Relaxed structures: Pm-3m NiAl(110) on Fm-3m ZrN(100)

8 cells of NiAl(110) on 9 of ZrN(100), with [1-1-1] along [011]; the film is strained by +4.1% and −1.8% in the plane and −0.8% along its normal. The learned potential PET-MAD placed the film on the substrate, for up to three pairs of terminations. DFT then relaxed up to 6 Å on each side of the interface, with the rest of the substrate held and the rest of the film rigid, and the same atoms of each slab alone.

The interface (48 Al, 54 N, 48 Ni and 54 Zr atoms), relaxed in r2SCAN+rVV10:
204
Lattice="-9.716 0 0 -3.2387 -9.716 0 0 0 38.4" pbc="T T F"
N -12.95 -9.715 7.027
N -9.712 -9.715 7.027
N -6.473 -9.715 7.027
N -9.712 -6.476 7.027
N -6.473 -6.476 7.027
N -3.234 -6.476 7.027
N -9.712 -3.237 7.027
N -6.473 -3.237 7.027
N -3.234 -3.237 7.027
Zr -11.334 -8.096 7.231
Zr -8.095 -8.096 7.231
Zr -4.856 -8.096 7.231
Zr -11.334 -4.857 7.231
Zr -8.095 -4.857 7.231
Zr -4.856 -4.857 7.231
Zr -8.095 -1.619 7.231
Zr -4.856 -1.619 7.231
Zr -1.618 -1.619 7.231
N -11.333 -8.097 9.383
N -8.095 -8.097 9.383
N -4.856 -8.097 9.383
Zr -9.716 -6.479 9.415
Zr -6.478 -6.479 9.415
Zr -3.239 -6.479 9.415
N -11.333 -4.859 9.383
N -8.095 -4.859 9.383
N -4.856 -4.859 9.383
Zr -9.716 -3.24 9.415
Zr -6.478 -3.24 9.415
Zr -3.239 -3.24 9.415
N -8.095 -1.62 9.383
N -4.856 -1.62 9.383
N -1.617 -1.62 9.383
Zr -6.478 -0.001 9.415
Zr -3.239 -0.001 9.415
Zr 0 -0.001 9.415
Zr -11.335 -8.097 11.692
Zr -8.097 -8.097 11.692
Zr -4.858 -8.097 11.692
N -9.716 -6.477 11.692
N -6.477 -6.477 11.692
N -3.239 -6.477 11.692
Zr -8.097 -4.858 11.692
Zr -4.858 -4.858 11.692
Zr -1.619 -4.858 11.692
N -9.716 -3.239 11.692
N -6.477 -3.239 11.692
N -3.239 -3.239 11.692
Zr -8.097 -1.619 11.692
Zr -4.858 -1.619 11.692
Zr -1.619 -1.619 11.692
N -6.477 0 11.692
N -3.239 0 11.692
N 0 0 11.692
N -11.335 -8.097 13.982
N -8.097 -8.097 13.982
N -4.858 -8.097 13.982
Zr -9.716 -6.477 13.982
Zr -6.477 -6.477 13.982
Zr -3.239 -6.477 13.982
N -8.097 -4.858 13.982
N -4.858 -4.858 13.982
N -1.619 -4.858 13.982
Zr -9.716 -3.239 13.982
Zr -6.477 -3.239 13.982
Zr -3.239 -3.239 13.982
N -8.097 -1.619 13.982
N -4.858 -1.619 13.982
N -1.619 -1.619 13.982
Zr -6.477 0 13.982
Zr -3.239 0 13.982
Zr 0 0 13.982
N -3.245 -9.711 16.339
Zr -11.323 -8.111 16.27
Zr -8.095 -8.093 16.295
Zr -4.872 -8.08 16.269
N -6.481 -6.479 16.348
N -3.233 -6.48 16.339
Zr -8.086 -4.87 16.295
Zr -4.868 -4.869 16.273
Zr -1.617 -4.846 16.263
N -6.477 -3.237 16.328
Zr -8.085 -1.605 16.269
Zr -4.865 -1.606 16.293
Zr -1.624 -1.627 16.262
N -9.711 -9.709 16.354
N -9.718 -6.469 16.355
N -9.709 -3.231 16.35
N -3.245 -3.244 16.355
N -3.237 -0.004 16.353
N -11.338 -8.095 18.452
N -8.092 -8.089 18.479
N -4.857 -8.092 18.451
N -4.877 -4.881 18.463
N -11.319 -4.839 18.471
N -8.087 -4.845 18.517
N -8.073 -1.59 18.468
N -4.865 -1.621 18.519
N -1.64 -1.636 18.478
Zr -3.206 -6.468 18.617
Zr -6.476 -3.23 18.598
Zr -3.206 -0.028 18.649
Zr -0.033 -0.014 18.62
Zr -9.749 -6.441 18.655
Zr -3.243 -3.282 18.7
Zr -9.708 -3.186 18.669
Zr -9.734 -9.669 18.839
Zr -6.451 -6.515 18.864
Ni -8.063 -4.705 20.48
Ni -4.899 -1.729 20.494
Al -10.497 -4.43 21.324
Al -5.703 -4.317 21.321
Al -7.29 -2.006 21.304
Al -2.475 -1.869 21.317
Al -12.131 -9.258 21.42
Ni -9.73 -9.274 21.441
Al -7.299 -9.183 21.411
Ni -4.862 -9.207 21.357
Al -8.928 -6.87 21.433
Ni -11.364 -6.806 21.393
Al -4.085 -6.74 21.43
Ni -3.238 -4.298 21.4
Ni -9.747 -1.966 21.406
Ni -6.485 -6.779 21.451
Al -2.463 -5.572 23.333
Al -7.359 -5.514 23.28
Al -8.904 -3.207 23.284
Al -4.081 -3.086 23.285
Ni -1.632 -3.143 23.314
Ni -8.059 -0.833 23.346
Al -5.626 -0.792 23.289
Al -0.805 -0.713 23.33
Al -10.55 -8.024 23.36
Ni -8.105 -8.024 23.399
Al -5.664 -8.006 23.36
Ni -3.25 -8.007 23.36
Ni -9.777 -5.6 23.419
Ni -4.923 -5.468 23.355
Ni -3.206 -0.7 23.426
Ni -6.492 -3.15 23.471
Al -12.141 -9.244 25.332
Ni -9.717 -9.244 25.321
Ni -6.503 -6.774 25.316
Al -4.077 -6.772 25.333
Al -10.559 -4.354 25.346
Ni -8.137 -4.382 25.331
Ni -3.262 -4.35 25.318
Ni -9.721 -1.946 25.316
Ni -4.849 -1.925 25.335
Al -2.422 -1.944 25.348
Al -7.288 -9.215 25.366
Ni -4.84 -9.204 25.351
Ni -11.376 -6.809 25.35
Al -8.93 -6.805 25.36
Al -5.686 -4.366 25.377
Al -7.299 -1.935 25.376
Al -10.539 -8.008 27.338
Ni -8.11 -8.008 27.346
Al -5.681 -8.008 27.338
Ni -3.251 -8.008 27.346
Ni -9.729 -5.579 27.346
Al -7.3 -5.579 27.338
Ni -4.871 -5.579 27.346
Al -2.442 -5.579 27.338
Ni -6.49 -3.15 27.346
Ni -1.632 -3.15 27.346
Al -8.92 -3.15 27.338
Al -4.062 -3.15 27.338
Ni -8.109 -0.721 27.346
Al -5.681 -0.721 27.338
Ni -3.251 -0.721 27.346
Al -0.823 -0.721 27.338
Al -12.158 -9.222 29.349
Ni -9.729 -9.222 29.296
Al -7.3 -9.222 29.349
Ni -4.871 -9.222 29.296
Ni -11.348 -6.793 29.296
Al -8.92 -6.793 29.349
Ni -6.49 -6.793 29.296
Al -4.062 -6.793 29.349
Al -10.539 -4.364 29.349
Ni -8.109 -4.364 29.296
Al -5.681 -4.364 29.349
Ni -3.251 -4.364 29.296
Ni -9.729 -1.935 29.296
Al -7.3 -1.935 29.349
Ni -4.871 -1.935 29.296
Al -2.442 -1.935 29.349
Ni -8.108 -8.005 31.246
Ni -3.25 -8.005 31.246
Ni -9.728 -5.577 31.246
Ni -4.87 -5.577 31.246
Ni -6.489 -3.148 31.246
Ni -1.631 -3.148 31.246
Ni -8.108 -0.719 31.246
Ni -3.25 -0.719 31.246
Al -10.538 -8.007 31.385
Al -5.68 -8.007 31.385
Al -7.299 -5.578 31.385
Al -2.441 -5.578 31.385
Al -8.919 -3.149 31.385
Al -4.061 -3.149 31.385
Al -5.68 -0.72 31.385
Al -0.822 -0.72 31.385

The strained slab of Pm-3m NiAl(110) alone (48 Al and 48 Ni atoms), relaxed in r2SCAN+rVV10:
96
Lattice="-9.716 0 0 -3.2387 -9.716 0 0 0 24" pbc="T T F"
Al -12.156 -9.214 6.938
Al -7.298 -9.213 6.939
Al -8.918 -6.785 6.938
Al -4.06 -6.785 6.939
Al -10.537 -4.356 6.939
Al -5.679 -4.355 6.938
Al -7.298 -1.927 6.939
Al -2.44 -1.927 6.939
Ni -9.727 -9.213 7.117
Ni -4.869 -9.213 7.117
Ni -11.346 -6.785 7.117
Ni -6.488 -6.784 7.117
Ni -8.107 -4.356 7.117
Ni -3.249 -4.356 7.117
Ni -9.727 -1.926 7.117
Ni -4.869 -1.926 7.117
Al -10.537 -7.999 9.005
Ni -8.108 -7.999 9.022
Al -5.679 -7.999 9.005
Ni -3.25 -8 9.022
Ni -9.727 -5.571 9.022
Al -7.298 -5.57 9.005
Ni -4.869 -5.57 9.021
Al -2.44 -5.57 9.005
Al -8.918 -3.141 9.005
Ni -6.489 -3.141 9.022
Al -4.06 -3.141 9.005
Ni -1.631 -3.142 9.021
Ni -8.108 -0.712 9.021
Al -5.679 -0.712 9.005
Ni -3.25 -0.713 9.021
Al -0.821 -0.712 9.005
Al -12.156 -9.214 11.006
Ni -9.727 -9.214 10.992
Al -7.298 -9.214 11.005
Ni -4.869 -9.214 10.992
Ni -11.347 -6.785 10.992
Al -8.918 -6.785 11.006
Ni -6.489 -6.785 10.992
Al -4.06 -6.785 11.005
Al -10.537 -4.356 11.005
Ni -8.108 -4.356 10.992
Al -5.679 -4.356 11.005
Ni -3.25 -4.356 10.992
Ni -9.727 -1.928 10.991
Al -7.298 -1.927 11.005
Ni -4.869 -1.927 10.991
Al -2.44 -1.927 11.005
Al -10.537 -8 12.993
Ni -8.107 -8 13.002
Al -5.679 -8 12.993
Ni -3.249 -8 13.002
Ni -9.727 -5.571 13.002
Al -7.298 -5.571 12.993
Ni -4.869 -5.571 13.002
Al -2.44 -5.571 12.993
Al -8.918 -3.142 12.993
Ni -6.488 -3.142 13.002
Al -4.06 -3.142 12.993
Ni -1.63 -3.142 13.002
Ni -8.107 -0.713 13.002
Al -5.679 -0.713 12.993
Ni -3.249 -0.713 13.002
Al -0.821 -0.713 12.993
Al -12.156 -9.214 15.005
Ni -9.727 -9.214 14.951
Al -7.298 -9.214 15.005
Ni -4.869 -9.214 14.951
Ni -11.346 -6.785 14.951
Al -8.918 -6.785 15.005
Ni -6.488 -6.785 14.951
Al -4.06 -6.785 15.005
Al -10.537 -4.356 15.005
Ni -8.107 -4.356 14.951
Al -5.679 -4.356 15.005
Ni -3.249 -4.356 14.951
Ni -9.727 -1.927 14.951
Al -7.298 -1.927 15.005
Ni -4.869 -1.927 14.951
Al -2.44 -1.927 15.005
Ni -8.106 -7.997 16.902
Ni -3.248 -7.997 16.902
Ni -9.725 -5.568 16.902
Ni -4.867 -5.568 16.902
Ni -6.487 -3.14 16.902
Ni -1.629 -3.14 16.902
Ni -8.106 -0.711 16.902
Ni -3.248 -0.711 16.902
Al -10.536 -7.999 17.041
Al -5.678 -7.999 17.041
Al -7.297 -5.57 17.041
Al -2.439 -5.57 17.041
Al -8.917 -3.141 17.041
Al -4.059 -3.141 17.041
Al -5.678 -0.712 17.041
Al -0.82 -0.712 17.041
